Relaxed structures from a DFT study of these cases:
- a 2-atom Ru cluster on Si(110), with one H on each top Si atom
- a single Ru adatom on Si(110), with one H on each top Si atom
- a 3-atom Ru cluster on Si(110), with one H on each top Si atom

They can include metastable forms and reference structures, such as a clean host or a free molecule. Learned potentials proposed many of the starting structures, and made any amorphous part.

A slab (H24Ru3Si60), relaxed in rev-vdW-DF2 with the first 24 atoms held:
87
Lattice="11.531 0 0 0 10.8715 0 0 0 28.6" pbc="T T F"
H 0 0.874 2
H 3.844 0.874 2
H 7.687 0.874 2
H 1.922 3.203 2
H 5.766 3.203 2
H 9.609 3.203 2
H 0 6.31 2
H 3.844 6.31 2
H 7.687 6.31 2
H 1.922 8.639 2
H 5.766 8.639 2
H 9.609 8.639 2
Si 0 0 3.214
Si 3.844 0 3.214
Si 7.687 0 3.214
Si 1.922 4.077 3.214
Si 5.766 4.077 3.214
Si 9.609 4.077 3.214
Si 0 5.436 3.214
Si 3.844 5.436 3.214
Si 7.687 5.436 3.214
Si 1.922 9.513 3.214
Si 5.766 9.513 3.214
Si 9.609 9.513 3.214
Si 11.53 1.335 5.147
Si 3.836 1.387 5.126
Si 7.696 1.387 5.126
Si 1.897 2.708 5.127
Si 9.632 2.711 5.128
Si 3.837 6.783 5.137
Si 7.696 6.783 5.139
Si 1.917 8.158 5.145
Si 5.767 8.151 5.137
Si 9.615 8.158 5.143
Si 5.766 2.74 5.168
Si 0.001 6.774 5.16
Si 3.796 5.358 7.012
Si 7.732 5.37 7.023
Si 5.772 9.674 6.96
Si 11.529 0.026 7.12
Si 3.817 0.072 7.069
Si 7.72 0.078 7.072
Si 1.898 3.996 7.088
Si 9.627 4.001 7.088
Si 5.767 4.062 7.143
Si 11.529 5.407 7.101
Si 1.924 9.542 7.062
Si 9.604 9.537 7.059
Si 5.775 7.988 8.483
Si 3.799 6.779 8.842
Si 7.729 6.762 8.881
Si 11.52 6.803 9.012
Si 1.897 8.189 8.987
Si 9.621 8.201 8.989
Si 3.919 1.323 9.071
Si 7.636 1.318 9.082
Si 11.528 1.366 9.101
Si 1.97 2.691 9.079
Si 9.567 2.703 9.08
Si 5.78 2.79 9.163
Ru 5.742 6.733 10.431
Si 1.943 4.166 10.94
Si 9.555 4.172 10.943
Si 11.516 5.462 10.942
Si 1.885 9.627 10.874
Si 9.62 9.608 10.896
Si 3.939 10.709 10.938
Si 3.76 5.654 11.036
Si 7.535 10.709 10.952
Si 11.513 0.041 11.092
Si 5.8 4.272 11.064
Si 7.79 5.727 11.145
Si 5.79 8.96 11.14
Ru 7.947 8.106 11.415
Ru 3.58 8.145 11.525
H 0.003 6.362 12.148
H 4.084 0.674 12.176
H 7.44 0.714 12.17
H 1.984 3.318 12.184
H 9.546 3.307 12.178
H 0.002 0.915 12.313
H 3.134 6.713 12.316
H 9.399 8.502 12.274
H 2.148 8.664 12.331
H 5.737 3.541 12.371
H 7.466 7.976 12.93
H 4.131 8.345 13
